Relaxed structures from a DFT study of these cases:
- Sn on Ga's site with added H near the interface of amorphous Al2O3 on amorphous InGa3Zn2O8
- Sn on Ga's site near the interface of amorphous Al2O3 on amorphous InGa3Zn2O8

They can include metastable forms and reference structures, such as a clean host or a free molecule. Learned potentials proposed many of the starting structures, and made any amorphous part.

A periodic cell (Al52Ga29In10O158SnZn20, charge +1), relaxed in r2SCAN:
270
Lattice="11 0 0 0 11 0 0 0 25.3497" pbc="T T T"
Ga 8.349 3.888 0.223
O 7.855 9.368 0.219
O 0.268 9.896 0.277
In 2.498 3.896 0.432
Zn 7.548 0.314 0.702
Zn 3.591 0.673 0.673
O 5.601 7.193 0.738
Ga 5.528 5.219 0.945
Ga 9.574 9.077 0.922
Ga 3.422 7.334 0.986
O 3.674 5.464 1.148
O 5.781 3.176 1.201
O 8.941 5.445 1.152
In 10.972 6.178 1.242
O 1.502 7.717 1.184
O 8.973 2.803 1.601
O 2.983 2.283 1.669
Zn 10.916 2.855 1.69
O 3.291 10.098 1.719
O 0.363 0.976 1.754
Zn 1.443 9.694 1.881
O 8.98 10.539 2.133
O 6.268 0.326 2.179
O 0.787 4.447 2.315
O 9.861 7.781 2.324
Ga 6.04 2.073 2.606
O 6.013 5.485 2.777
Zn 8.299 6.391 2.759
O 3.918 7.814 2.761
Ga 10.292 0.362 3.142
O 7.257 7.986 3.09
Zn 8.683 3.674 3.253
Ga 5.617 7.268 3.267
Ga 2.822 1.988 3.444
Ga 3.864 9.848 3.433
In 7.296 9.996 3.471
O 0.381 9.815 3.584
O 7.287 2.433 3.925
O 4.648 2.518 3.853
Zn 4.787 4.551 3.885
O 0.953 6.699 3.865
Ga 10.716 8.055 3.949
O 2.883 0.327 4.133
Ga 1.27 4.794 4.064
O 10.028 1.841 4.261
O 8.74 5.227 4.295
Zn 2.803 7.111 4.307
O 5.424 9.764 4.4
O 1.758 2.919 4.577
O 3.116 5.181 4.661
O 8.676 10.665 4.933
O 2.957 8.887 5.028
O 5.156 7.198 5.107
Zn 1.603 10.306 5.087
Ga 8.334 1.513 5.184
Ga 5.493 2.423 5.545
O 5.923 4.223 5.604
O 10.086 8.021 5.647
Zn 10.741 2.885 5.833
O 0.55 4.682 5.821
Ga 4.626 8.815 5.943
O 6.672 1.131 6.094
In 7.855 4.95 6.202
Zn 4.862 5.836 6.363
O 8.794 2.837 6.481
In 2.478 3.849 6.495
Zn 10.776 6.322 6.572
O 4.052 2.377 6.734
In 9.185 9.588 6.706
O 0.657 10.319 6.718
O 4.557 10.397 6.999
O 7.156 9.163 7.216
Ga 6.334 10.791 7.336
O 0.992 2.437 7.43
O 1.387 7.068 7.38
O 9.241 5.711 7.476
Zn 1.72 0.637 7.601
O 6.393 5.982 7.574
O 3.72 5.045 7.717
O 4.3 7.979 7.756
Ga 0.918 8.751 7.763
O 8.938 0.249 8.091
Ga 4.49 1.889 8.45
In 8.092 2.186 8.461
O 10.192 8.859 8.499
Zn 2.893 6.658 8.569
O 6.163 1.117 8.682
In 6.304 7.779 8.718
Ga 3.943 9.688 8.674
O 3.184 0.706 8.891
Ga 5.522 4.779 8.865
O 2.131 9.411 8.935
O 7.188 3.962 9.024
Ga 0.398 2.671 9.2
Zn 8.855 5.127 9.253
O 9.693 3.203 9.541
O 4.55 3.27 9.66
O 5.543 9.624 9.661
O 0.275 0.86 9.828
O 1.644 3.87 9.836
Ga 9.629 10.912 9.813
O 5.138 6.249 9.927
Ga 9.613 7.872 9.941
O 7.896 7.231 9.956
O 10.264 6.215 10.284
Zn 1.912 10.925 10.259
Zn 6.367 0.203 10.536
O 2.421 6.704 10.528
O 8.241 0.992 10.562
Ga 3.125 3.301 10.806
O 9.796 9.448 11.018
In 0.862 5.366 11.196
O 3.099 9.855 11.329
O 2.501 1.721 11.56
Sn 4.121 6.57 11.612
In 9.152 2.611 11.658
Zn 7.682 6.345 11.728
O 5.427 1.129 11.985
O 0.037 3.459 12.091
O 8.216 4.521 12.113
O 3.487 4.635 12.071
Zn 3.762 0.355 12.372
O 5.914 7.053 12.386
Ga 0.992 1.581 12.675
Ga 2.179 9.069 12.661
O 10.27 0.978 12.801
Ga 9.75 9.132 12.879
O 8.392 7.868 12.967
O 0.53 8.354 13.087
O 3.337 7.678 13.15
O 0.702 5.622 13.284
Ga 6.23 1.896 13.411
O 1.956 10.842 13.481
O 8.067 2.142 13.606
Ga 6.663 8.31 13.569
O 6.021 3.711 13.654
Zn 4.152 4.141 13.785
Al 7.853 4.142 13.807
O 6.505 10.102 13.788
Al 0.189 4.038 13.879
O 1.365 2.681 14.041
Al 0.692 7.025 14.3
O 9.661 10.029 14.479
Ga 9.432 0.945 14.589
O 9.539 4.051 14.585
O 7.489 5.648 14.771
O 4.198 5.738 15.009
Al 3.729 7.536 14.989
O 5.502 1.404 15.103
O 5.765 7.646 15.128
O 3.385 9.344 15.186
Al 2.031 10.501 15.236
O 2.064 6.823 15.34
O 10.325 7.278 15.344
Al 6.444 10.881 15.341
O 3.312 3.453 15.499
Al 5.881 5.812 15.624
Al 8.763 6.509 15.74
Al 1.48 2.518 15.819
O 0.846 4.301 15.78
O 8.04 0.41 15.914
O 10.539 1.922 15.881
Al 2.534 5.132 15.853
O 2.341 0.995 16.044
Al 9.965 9.002 15.971
O 8.286 8.235 16.113
O 0.68 9.69 16.068
Al 4.801 2.721 16.178
Al 9.803 3.571 16.378
O 5.834 4.152 16.475
O 5.759 9.822 16.551
Al 6.634 8.241 16.764
Al 4.105 9.39 16.846
O 9.012 5.193 16.929
O 8.122 2.887 16.964
O 4.048 7.653 17.011
O 6.72 6.392 17.183
Al 7.346 4.439 17.378
Al 8.01 1.226 17.492
O 2.624 5.291 17.602
O 4.372 1.969 17.673
O 2.906 10.24 17.671
O 1.606 2.601 17.762
Al 1.164 9.647 17.81
Al 2.741 1.069 17.94
O 10.249 9.142 18.122
O 10.388 3.498 18.182
Al 2.885 6.964 18.152
O 1.452 7.977 18.244
O 6.592 0.627 18.348
Al 1.265 4.349 18.384
O 9.424 0.848 18.483
Al 10.978 1.834 18.543
O 6.912 8.548 18.494
O 0.951 0.254 18.587
O 0.196 5.749 18.591
Al 9.535 5.075 18.958
Al 7.316 6.843 18.953
Al 10.812 7.453 18.972
O 7.578 4.797 19.095
O 9.063 6.88 19.086
Al 5.204 1.572 19.225
Al 6.441 10.066 19.431
Al 9.529 10.285 19.354
O 4.754 9.372 19.593
O 3.451 0.971 19.683
O 3.522 6.799 19.766
O 6.04 2.913 20.142
O 1.964 4.259 20.087
O 6.019 6.448 20.1
O 8.042 10.133 20.234
O 0.539 1.935 20.252
Al 1.059 0.184 20.485
Al 6.209 4.704 20.54
O 5.757 0.461 20.632
Al 4.96 7.851 20.603
O 2.166 9.763 20.585
O 9.864 4.71 20.676
O 0.252 7.509 20.688
Al 3.848 10.491 20.675
Al 3.018 5.511 20.842
O 10.517 10.349 20.778
Al 1.383 3.044 21.266
O 4.442 4.608 21.399
Al 6.645 1.807 21.495
Al 1.794 8.171 21.535
O 6.313 8.657 21.524
Al 0.117 5.837 21.553
O 1.874 6.271 21.939
O 3.666 8.214 21.867
Al 7.689 9.597 21.891
O 8.326 2.354 21.965
O 7.257 4.886 22.034
Al 8.941 4.216 22.143
O 1.08 0.432 22.278
O 2.76 2.458 22.267
O 0.491 4.003 22.405
O 3.981 10.932 22.487
Al 10.698 10.195 22.597
Al 4.203 3.4 22.676
O 9.169 9.065 22.718
O 7.176 0.125 22.84
O 5.693 2.462 22.85
O 9.841 6.034 22.775
O 0.891 8.849 23.037
Al 2.556 0.831 23.053
Al 6.638 5.77 23.447
O 5.066 6.4 23.427
Al 8.528 1.39 23.467
Al 4.271 7.918 23.472
Al 5.447 10.809 23.521
Al 9.306 7.48 23.55
O 10.017 0.485 23.881
O 9.309 3.746 23.936
O 7.634 7.122 24.034
Al 0.074 3.971 24.079
O 5.458 9.141 24.12
O 4.095 3.493 24.436
O 2.947 8.025 24.629
O 2.145 0.549 24.704
Al 5.746 2.592 24.771
O 6.683 4.583 24.826
Al 1.116 8.393 24.778
O 5.165 0.861 24.903
O 7.571 1.921 24.871
O 0.958 5.172 24.998
O 10.327 7.703 24.987
O 0.554 2.599 25.085
Al 6.636 8.199 25.069
Al 0.437 0.752 25.234

A periodic cell (Al52Ga29In10O158SnZn20, charge +1), relaxed in HSE06:
270
Lattice="11 0 0 0 11 0 0 0 25.3497" pbc="T T T"
Ga 8.366 3.92 0.214
O 7.87 9.355 0.215
O 0.274 9.898 0.272
In 2.527 3.9 0.394
Zn 7.536 0.291 0.671
Zn 3.585 0.687 0.653
O 5.623 7.2 0.714
Ga 5.545 5.236 0.916
Ga 9.586 9.074 0.92
Ga 3.432 7.334 0.96
O 3.691 5.469 1.107
O 8.952 5.476 1.132
O 5.798 3.174 1.187
In 10.976 6.184 1.209
O 1.513 7.713 1.16
O 8.981 2.844 1.594
O 0.355 0.993 1.73
O 2.976 2.309 1.657
Zn 10.931 2.879 1.652
O 3.282 10.136 1.735
Zn 1.445 9.691 1.873
O 8.995 10.529 2.137
O 6.296 0.333 2.172
O 0.751 4.485 2.325
O 9.892 7.785 2.324
Ga 6.064 2.074 2.59
O 6.011 5.5 2.747
O 3.939 7.833 2.719
Zn 8.323 6.404 2.758
Ga 10.306 0.376 3.12
O 7.268 7.997 3.084
Ga 5.628 7.283 3.232
Zn 8.675 3.662 3.264
Ga 2.836 2.006 3.433
Ga 3.864 9.892 3.436
In 7.311 10.001 3.455
O 0.39 9.834 3.588
O 4.67 2.521 3.835
Zn 4.794 4.547 3.844
O 7.288 2.41 3.939
O 0.989 6.736 3.893
Ga 10.738 8.073 3.951
O 2.876 0.357 4.14
Ga 1.284 4.833 4.051
O 10.029 1.819 4.281
O 8.723 5.224 4.293
Zn 2.85 7.135 4.267
O 5.437 9.794 4.372
O 1.773 2.953 4.55
O 3.139 5.196 4.633
O 2.981 8.916 5.004
O 8.64 10.655 4.955
O 5.155 7.23 5.074
Zn 1.614 10.317 5.109
Ga 8.342 1.503 5.208
Ga 5.525 2.434 5.524
O 5.952 4.238 5.575
O 10.09 8.019 5.643
Zn 10.726 2.925 5.839
O 0.568 4.703 5.805
Ga 4.654 8.859 5.91
O 6.692 1.169 6.145
In 7.856 4.951 6.194
Zn 4.889 5.834 6.3
In 2.485 3.825 6.449
O 8.796 2.846 6.495
Zn 10.777 6.325 6.577
O 4.087 2.412 6.706
In 9.168 9.571 6.699
O 0.633 10.283 6.727
O 4.595 10.427 6.982
O 7.15 9.163 7.226
O 0.985 2.498 7.448
Ga 6.364 10.808 7.374
O 9.223 5.709 7.467
O 1.335 7.051 7.528
O 3.715 5.041 7.647
O 6.351 6.003 7.592
Zn 1.51 0.637 7.744
O 4.291 8.035 7.71
Ga 0.888 8.756 7.824
O 8.868 0.248 8.093
Ga 4.46 1.877 8.414
In 8.059 2.203 8.48
Zn 2.989 6.693 8.463
O 10.143 8.864 8.503
Ga 3.912 9.75 8.636
O 6.136 1.131 8.714
In 6.258 7.809 8.705
Ga 5.451 4.779 8.827
O 3.157 0.696 8.851
O 7.124 3.974 9.007
O 2.117 9.417 8.97
Ga 0.37 2.748 9.21
Zn 8.801 5.141 9.239
O 9.656 3.225 9.551
O 4.469 3.27 9.617
O 5.505 9.639 9.637
O 0.276 0.864 9.678
O 4.858 6.262 9.838
Ga 9.605 10.942 9.803
O 1.604 3.948 9.887
O 7.826 7.227 9.947
Ga 9.529 7.904 9.939
Zn 1.953 0.011 10.333
O 10.178 6.258 10.342
Zn 6.298 0.227 10.571
O 8.232 1.017 10.571
Ga 3.075 3.258 10.807
O 2.301 6.893 10.896
O 9.772 9.47 11.014
In 0.742 5.367 11.262
O 2.995 9.802 11.386
O 2.429 1.692 11.522
In 9.157 2.605 11.699
Sn 4.204 6.432 11.695
Zn 7.787 6.324 11.761
O 5.327 1.025 12.071
O 10.961 3.557 12.114
O 8.173 4.477 12.139
O 3.53 4.559 12.074
Ga 2.127 8.409 12.084
O 5.988 6.994 12.353
Zn 3.689 0.165 12.57
O 10.286 1.041 12.827
Ga 1.066 1.486 12.826
Ga 9.783 9.115 12.878
O 8.418 7.859 12.963
O 0.55 8.317 13.056
O 3.439 7.583 13.16
O 0.708 5.638 13.348
Ga 6.195 1.853 13.428
O 1.973 0.009 13.544
O 8.035 2.111 13.616
Ga 6.684 8.268 13.58
O 5.994 3.668 13.678
Zn 4.122 4.087 13.836
Al 7.826 4.1 13.835
O 6.524 10.056 13.814
Al 0.159 4.052 13.894
O 1.378 2.761 14.047
Al 0.697 7.049 14.347
O 9.679 10.022 14.466
Ga 9.43 0.944 14.595
O 9.52 4.033 14.607
O 7.482 5.619 14.79
O 4.191 5.71 15.036
Al 3.735 7.531 14.995
O 5.51 1.371 15.136
O 5.769 7.612 15.125
O 3.405 9.338 15.191
Al 2.035 10.478 15.203
O 2.075 6.822 15.364
O 10.31 7.28 15.358
Al 6.462 10.85 15.358
O 3.309 3.429 15.544
Al 5.874 5.786 15.643
Al 1.483 2.51 15.833
O 0.835 4.294 15.842
Al 8.75 6.497 15.761
O 8.056 0.391 15.925
O 10.546 1.918 15.873
Al 2.529 5.125 15.879
Al 9.96 9 15.976
O 2.313 0.967 16.077
O 8.277 8.226 16.113
O 0.688 9.66 16.056
Al 4.809 2.695 16.205
Al 9.821 3.563 16.392
O 5.841 4.127 16.495
O 5.768 9.798 16.563
Al 6.625 8.217 16.775
Al 4.106 9.384 16.841
O 9.019 5.181 16.943
O 8.136 2.874 16.975
O 4.064 7.645 17.017
O 6.73 6.373 17.186
Al 7.358 4.421 17.384
Al 8.02 1.214 17.499
O 2.629 5.289 17.621
O 4.374 1.943 17.692
O 2.914 10.217 17.688
O 1.607 2.587 17.779
Al 1.173 9.635 17.793
Al 2.739 1.045 17.944
O 10.252 9.132 18.11
O 10.394 3.488 18.196
Al 2.891 6.964 18.153
O 1.454 7.968 18.248
O 6.603 0.612 18.355
Al 1.262 4.34 18.376
O 9.44 0.842 18.48
Al 10.993 1.825 18.547
O 6.908 8.521 18.503
O 0.953 0.234 18.59
O 0.199 5.74 18.6
Al 9.542 5.069 18.96
Al 7.324 6.823 18.959
Al 10.818 7.444 18.971
O 7.581 4.789 19.099
O 9.07 6.869 19.085
Al 5.209 1.545 19.234
Al 9.55 10.281 19.343
Al 6.45 10.043 19.442
O 4.76 9.366 19.593
O 3.455 0.948 19.694
O 3.536 6.794 19.764
O 6.043 2.901 20.144
O 1.969 4.255 20.084
O 6.029 6.434 20.109
O 8.063 10.124 20.219
O 0.555 1.92 20.253
Al 1.071 0.171 20.479
Al 6.216 4.691 20.539
O 5.777 0.451 20.638
Al 4.973 7.844 20.592
O 2.168 9.747 20.591
O 9.865 4.707 20.679
O 0.256 7.499 20.686
Al 3.845 10.465 20.673
Al 3.027 5.504 20.832
O 10.527 10.341 20.773
Al 1.396 3.038 21.255
O 4.448 4.598 21.399
Al 6.661 1.801 21.487
Al 0.128 5.827 21.54
Al 1.799 8.158 21.528
O 6.329 8.668 21.494
O 1.884 6.267 21.926
O 3.679 8.212 21.857
Al 7.706 9.598 21.875
O 8.335 2.354 21.963
O 7.264 4.878 22.032
Al 8.948 4.213 22.14
O 1.087 0.42 22.27
O 2.767 2.451 22.264
O 0.503 3.998 22.391
O 3.986 10.926 22.48
Al 10.709 10.189 22.586
Al 4.218 3.379 22.66
O 9.18 9.064 22.707
O 7.196 0.12 22.83
O 5.704 2.44 22.844
O 9.864 6.03 22.775
Al 2.561 0.822 23.038
O 0.896 8.84 23.03
Al 6.651 5.776 23.433
O 5.087 6.418 23.422
Al 8.537 1.386 23.457
Al 9.328 7.482 23.534
Al 4.288 7.932 23.459
Al 5.461 10.821 23.496
O 10.025 0.483 23.869
O 9.32 3.752 23.931
O 7.653 7.125 24.007
Al 0.084 3.969 24.06
O 5.481 9.151 24.097
O 4.116 3.485 24.418
O 2.965 8.044 24.619
O 2.145 0.552 24.688
Al 5.765 2.58 24.761
O 6.699 4.596 24.819
Al 1.127 8.402 24.768
O 5.176 0.853 24.894
O 7.582 1.91 24.859
O 0.974 5.152 24.996
O 10.34 7.709 24.978
Al 6.653 8.198 25.038
O 0.561 2.598 25.064
Al 0.439 0.755 25.214

A periodic cell (Al52Ga29In10O158SnZn20, charge +1), relaxed in HSE06:
270
Lattice="11 0 0 0 11 0 0 0 25.3497" pbc="T T T"
Ga 8.357 3.931 0.211
O 7.854 9.357 0.206
O 0.265 9.897 0.268
In 2.517 3.896 0.397
Zn 7.517 0.291 0.679
Zn 3.574 0.681 0.665
O 5.587 7.201 0.661
Ga 5.529 5.235 0.923
Ga 3.445 7.339 0.949
Ga 9.572 9.076 0.913
O 3.678 5.468 1.094
O 8.946 5.487 1.121
O 1.515 7.713 1.149
O 5.786 3.177 1.186
In 10.977 6.187 1.223
O 8.981 2.856 1.582
O 0.344 0.99 1.725
O 2.967 2.303 1.662
Zn 10.928 2.876 1.651
O 3.282 10.118 1.734
Zn 1.441 9.683 1.866
O 8.979 10.53 2.129
O 6.28 0.339 2.187
O 0.748 4.476 2.329
O 9.88 7.79 2.317
Ga 6.055 2.086 2.599
O 5.995 5.513 2.748
Zn 8.307 6.409 2.749
O 3.936 7.816 2.724
Ga 10.292 0.374 3.114
O 7.25 8 3.063
Zn 8.682 3.678 3.256
Ga 5.618 7.287 3.279
Ga 2.835 2.008 3.442
Ga 3.868 9.875 3.437
In 7.3 10 3.463
O 0.381 9.833 3.575
O 4.662 2.533 3.843
O 7.298 2.435 3.915
Zn 4.798 4.567 3.884
O 0.957 6.725 3.875
Ga 10.72 8.075 3.947
O 2.893 0.352 4.136
Ga 1.272 4.816 4.06
O 10.025 1.822 4.266
O 8.704 5.238 4.289
Zn 2.817 7.123 4.261
O 5.432 9.745 4.381
O 1.772 2.943 4.569
O 3.119 5.196 4.644
O 8.639 10.661 4.947
O 2.972 8.899 4.995
O 5.149 7.197 5.105
Zn 1.61 10.308 5.078
Ga 8.326 1.511 5.183
Ga 5.483 2.437 5.545
O 5.923 4.233 5.598
O 10.077 8.045 5.639
Zn 10.729 2.902 5.839
O 0.553 4.693 5.81
Ga 4.624 8.816 5.932
O 6.657 1.144 6.082
In 7.842 4.952 6.197
Zn 4.857 5.845 6.381
O 8.784 2.837 6.477
In 2.474 3.857 6.482
Zn 10.772 6.336 6.569
O 4.056 2.4 6.74
In 9.164 9.584 6.708
O 0.694 10.32 6.727
O 4.565 10.395 6.984
O 7.152 9.172 7.236
Ga 6.335 10.804 7.325
O 0.994 2.472 7.438
O 1.353 7.089 7.422
O 9.227 5.706 7.453
Zn 1.682 0.665 7.64
O 6.38 5.98 7.592
O 3.692 5.05 7.711
O 4.299 7.985 7.742
Ga 0.914 8.777 7.795
O 8.926 0.256 8.08
Ga 4.488 1.897 8.453
In 8.1 2.192 8.466
O 10.179 8.896 8.514
Zn 2.874 6.655 8.584
O 6.165 1.127 8.671
In 6.286 7.783 8.726
Ga 3.948 9.696 8.651
O 3.193 0.701 8.888
Ga 5.517 4.783 8.89
O 7.181 3.957 9.015
O 2.151 9.399 8.962
Ga 0.401 2.681 9.214
Zn 8.859 5.127 9.236
O 9.695 3.202 9.537
O 4.524 3.273 9.663
O 5.534 9.634 9.655
O 0.299 0.843 9.76
Ga 9.646 10.909 9.79
O 1.638 3.854 9.887
O 5.114 6.257 9.938
Ga 9.591 7.886 9.943
O 7.879 7.242 9.957
O 10.254 6.236 10.272
Zn 1.934 10.922 10.271
Zn 6.402 0.214 10.518
O 8.28 1.002 10.555
O 2.413 6.667 10.557
Ga 3.117 3.29 10.844
O 9.789 9.451 11.024
In 0.821 5.371 11.211
O 3.067 9.85 11.39
O 2.516 1.692 11.609
Sn 4.103 6.556 11.633
In 9.179 2.615 11.673
Zn 7.659 6.345 11.736
O 5.488 1.127 11.995
O 10.987 3.541 12.094
O 8.187 4.512 12.121
O 3.537 4.619 12.088
Zn 3.839 0.325 12.333
O 5.888 7.056 12.396
Ga 2.184 9.063 12.74
O 10.312 0.997 12.819
Ga 1.075 1.441 12.807
Ga 9.745 9.109 12.881
O 8.369 7.873 12.968
O 0.526 8.346 13.114
O 3.337 7.663 13.182
O 0.737 5.623 13.306
Ga 6.261 1.88 13.444
O 8.095 2.125 13.608
Ga 6.645 8.301 13.587
O 1.959 10.815 13.574
O 6.046 3.687 13.7
Zn 4.185 4.147 13.809
Al 7.859 4.144 13.818
O 6.478 10.088 13.82
Al 0.177 4.039 13.861
O 1.359 2.698 14.042
Al 0.701 7.014 14.324
O 9.65 10.027 14.468
Ga 9.431 0.946 14.595
O 9.539 4.061 14.598
O 7.491 5.642 14.793
O 4.204 5.734 15.038
Al 3.738 7.527 15.029
O 5.507 1.393 15.12
O 5.776 7.633 15.157
O 3.413 9.321 15.233
O 10.314 7.268 15.342
Al 2.069 10.475 15.34
O 2.067 6.816 15.372
Al 6.434 10.864 15.373
O 3.318 3.451 15.505
Al 5.887 5.805 15.651
Al 1.464 2.53 15.825
O 0.845 4.298 15.799
Al 8.759 6.499 15.765
O 8.034 0.406 15.922
O 10.538 1.926 15.877
Al 2.535 5.119 15.865
Al 9.961 8.993 15.942
O 2.333 1.021 16.052
O 8.299 8.229 16.137
O 0.66 9.677 16.088
Al 4.802 2.716 16.191
Al 9.806 3.567 16.383
O 5.835 4.145 16.5
O 5.765 9.8 16.584
Al 6.649 8.23 16.79
O 9.016 5.183 16.948
Al 4.123 9.36 16.93
O 8.128 2.878 16.976
O 4.049 7.623 17.041
O 6.738 6.381 17.197
Al 7.353 4.424 17.388
Al 8.001 1.215 17.505
O 2.614 5.272 17.612
O 2.855 10.243 17.611
O 4.37 1.954 17.678
O 1.598 2.598 17.774
Al 1.129 9.632 17.833
Al 2.731 1.073 17.938
O 10.393 3.499 18.189
Al 2.861 6.941 18.153
O 10.257 9.131 18.164
O 1.448 7.968 18.265
O 6.596 0.609 18.372
Al 1.252 4.342 18.387
O 9.436 0.854 18.47
Al 10.981 1.835 18.545
O 6.91 8.517 18.524
O 0.941 0.249 18.597
O 0.195 5.747 18.607
Al 9.539 5.069 18.965
Al 7.318 6.816 18.971
Al 10.803 7.448 18.991
O 7.572 4.785 19.106
O 9.062 6.862 19.103
Al 5.209 1.535 19.218
Al 9.549 10.307 19.352
O 4.696 9.367 19.503
Al 6.434 9.999 19.515
O 3.44 0.949 19.67
O 3.524 6.777 19.757
O 6.038 2.884 20.146
O 1.96 4.261 20.09
O 6.017 6.431 20.118
O 8.07 10.191 20.229
O 0.541 1.935 20.253
Al 1.061 0.187 20.484
Al 6.204 4.679 20.539
Al 4.936 7.844 20.534
O 5.728 0.434 20.639
O 2.151 9.758 20.58
O 9.866 4.699 20.683
O 0.246 7.496 20.703
Al 3.837 10.47 20.659
Al 3.024 5.5 20.844
O 10.524 10.353 20.783
Al 1.388 3.042 21.261
O 6.316 8.769 21.33
O 4.441 4.581 21.393
Al 6.651 1.777 21.487
Al 1.786 8.169 21.526
Al 0.128 5.821 21.555
O 3.68 8.238 21.826
O 1.889 6.279 21.934
Al 7.707 9.626 21.865
O 8.324 2.353 21.956
O 7.255 4.87 22.029
Al 8.934 4.205 22.133
O 1.075 0.433 22.275
O 2.758 2.448 22.261
O 0.512 4.012 22.4
O 3.966 10.928 22.476
Al 10.699 10.2 22.59
Al 4.213 3.367 22.658
O 9.164 9.066 22.702
O 7.181 0.137 22.816
O 5.691 2.42 22.845
O 9.855 6.022 22.782
Al 2.549 0.824 23.044
O 0.888 8.851 23.028
Al 6.636 5.772 23.425
O 5.081 6.429 23.353
Al 4.273 7.935 23.435
Al 8.535 1.411 23.463
Al 9.32 7.481 23.53
Al 5.445 10.837 23.484
O 10.013 0.487 23.871
O 9.31 3.729 23.923
O 7.637 7.132 23.98
O 5.494 9.148 24.031
Al 0.074 3.971 24.064
O 4.108 3.479 24.415
O 2.962 8.05 24.604
O 2.139 0.547 24.693
Al 5.752 2.573 24.767
O 6.688 4.606 24.818
Al 1.12 8.403 24.765
O 5.165 0.843 24.9
O 7.565 1.91 24.863
O 0.959 5.152 25.004
O 10.33 7.713 24.972
Al 6.641 8.203 25.016
O 0.56 2.597 25.058
Al 0.431 0.754 25.216
